Relaxed crystal structures

LuBO3 (R-3c), relaxed in HSE06:
{"group": "R-3c", "cell": {"a": 4.917, "c": 16.292}, "sites": [["Lu", "6b", 0, 0, 0], ["B", "6a", 0, 0, 0.25], ["O", "18e", 0.2796, 0, 0.25]]}

Lu2Si2O7 (C2/m), relaxed in HSE06:
{"group": "C2/m", "cell": {"a": 6.763, "b": 8.872, "c": 4.732, "beta": 102.11}, "sites": [["Lu", "4g", 0, 0.3082, 0], ["Si", "4i", 0.2194, 0, 0.4103], ["O", "2c", 0, 0, 0.5], ["O", "4i", 0.3839, 0, 0.7141], ["O", "8j", 0.2353, 0.1508, 0.2191]]}

LiLuO2 (I41/amd), relaxed in HSE06:
{"group": "I4_1/amd", "origin": 1, "cell": {"a": 4.348, "c": 10.16}, "sites": [["Lu", "4a", 0, 0, 0], ["Li", "4b", 0, 0, 0.5], ["O", "8e", 0, 0, 0.2223]]}

LuAcO3 (Imma), relaxed in HSE06:
{"group": "Imma", "cell": {"a": 5.986, "b": 8.556, "c": 6.006}, "sites": [["Lu", "4a", 0, 0, 0], ["Ac", "4e", 0, 0.25, 0.5213], ["O", "4e", 0, 0.25, 0.1138], ["O", "8g", 0.25, -0.0675, 0.25]]}

LuAcO3 (I4/mcm), relaxed in HSE06:
{"group": "I4/mcm", "cell": {"a": 5.962, "c": 8.553}, "sites": [["Lu", "4c", 0, 0, 0], ["Ac", "4b", 0, 0.5, 0.25], ["O", "4a", 0, 0, 0.25], ["O", "8h", 0.1717, 0.6717, 0]]}

LuAcO3 (R-3c), relaxed in HSE06:
{"group": "R-3c", "cell": {"a": 6.05, "c": 14.535}, "sites": [["Lu", "6b", 0, 0, 0], ["Ac", "6a", 0, 0, 0.25], ["O", "18e", 0.5968, 0, 0.25]]}

Sr2LuO2(BO3) (Pm), relaxed in HSE06:
{"group": "Pm", "cell": {"a": 4.293, "b": 7.003, "c": 4.327, "beta": 90.93}, "sites": [["Lu", "1a", 0, 0, 0], ["O", "1a", 0.4983, 0, 0.014], ["O", "1a", 0.0075, 0, 0.4952], ["Sr", "2c", 0.508, 0.2381, 0.5301], ["O", "2c", 0.9609, 0.3267, 0.9082], ["B", "1b", 0.0694, 0.5, 0.0238], ["O", "1b", 0.2996, 0.5, 0.2476]]}

KLuO2 (R-3m), relaxed in HSE06:
{"group": "R-3m", "cell": {"a": 3.386, "c": 18.567}, "sites": [["K", "3a", 0, 0, 0], ["Lu", "3b", 0, 0, 0.5], ["O", "6c", 0, 0, 0.2279]]}

K3Lu(O2)3 (P-62m), relaxed in HSE06:
{"group": "P-62m", "cell": {"a": 7.125, "c": 4.407}, "sites": [["K", "3f", 0.4016, 0, 0], ["Lu", "1b", 0, 0, 0.5], ["O", "6i", 0.7175, 0, 0.3303]]}

K3Lu(O2)3 (R32), relaxed in HSE06:
{"group": "R32", "cell": {"a": 7.683, "c": 19.229}, "sites": [["Lu", "3a", 0, 0, 0], ["K", "9d", 0.5848, 0, 0], ["O", "18f", 0.2623, -0.0004, 0.0391]]}

K3Lu(O2)3 (Cm), relaxed in HSE06:
{"group": "Cm", "cell": {"a": 8.758, "b": 12.629, "c": 4.027, "beta": 127.63}, "sites": [["Lu", "2a", 0, 0, 0], ["K", "2a", 0.5436, 0, -0.052], ["K", "4b", 0.7906, 0.2661, 0.1735], ["O", "2a", 0.2848, 0, 0.1094], ["O", "2a", 0.125, 0, 0.6609], ["O", "4b", 0.9545, 0.1741, -0.0972], ["O", "4b", 0.7684, 0.1169, 0.6739]]}

NaLuO2 (R-3m), relaxed in HSE06:
{"group": "R-3m", "cell": {"a": 3.329, "c": 16.529}, "sites": [["Na", "3a", 0, 0, 0], ["Lu", "3b", 0, 0, 0.5], ["O", "6c", 0, 0, 0.2366]]}

LuAlO3 (P63/mmc), relaxed in HSE06:
{"group": "P6_3/mmc", "cell": {"a": 3.38, "c": 11.451}, "sites": [["Lu", "2a", 0, 0, 0], ["Al", "2c", "1/3", "2/3", 0.25], ["O", "2b", 0, 0, 0.25], ["O", "4f", "1/3", "2/3", 0.0912]]}

LuAlO3 (P63/mmc), relaxed in HSE06:
{"group": "P6_3/mmc", "cell": {"a": 3.299, "c": 12.057}, "sites": [["Lu", "2a", 0, 0, 0], ["Al", "2c", "1/3", "2/3", 0.25], ["O", "2d", "2/3", "1/3", 0.25], ["O", "4f", "1/3", "2/3", 0.0931]]}

LuAlO3 (C2/m), relaxed in HSE06:
{"group": "C2/m", "cell": {"a": 13.007, "b": 3.24, "c": 5.977, "beta": 99.95}, "sites": [["Al", "4i", 0.0901, 0, 0.7908], ["Lu", "4i", 0.3502, 0, 0.6894], ["O", "4i", 0.1481, 0, 0.0765], ["O", "4i", 0.1717, 0, 0.5811], ["O", "4i", 0.4752, 0, 0.2534]]}

LaLu(BO3)2 (R-3), relaxed in HSE06:
{"group": "R-3", "cell": {"a": 5.042, "c": 17.156}, "sites": [["La", "3a", 0, 0, 0], ["Lu", "3b", 0, 0, 0.5], ["B", "6c", 0, 0, 0.2446], ["O", "18f", 0.2585, -0.0264, 0.2459]]}

LuAcO3 (I4/mcm), relaxed in PBEsol:
{"group": "I4/mcm", "cell": {"a": 5.91, "c": 8.525}, "sites": [["Lu", "4c", 0, 0, 0], ["Ac", "4b", 0, 0.5, 0.25], ["O", "4a", 0, 0, 0.25], ["O", "8h", 0.1714, 0.6714, 0]]}
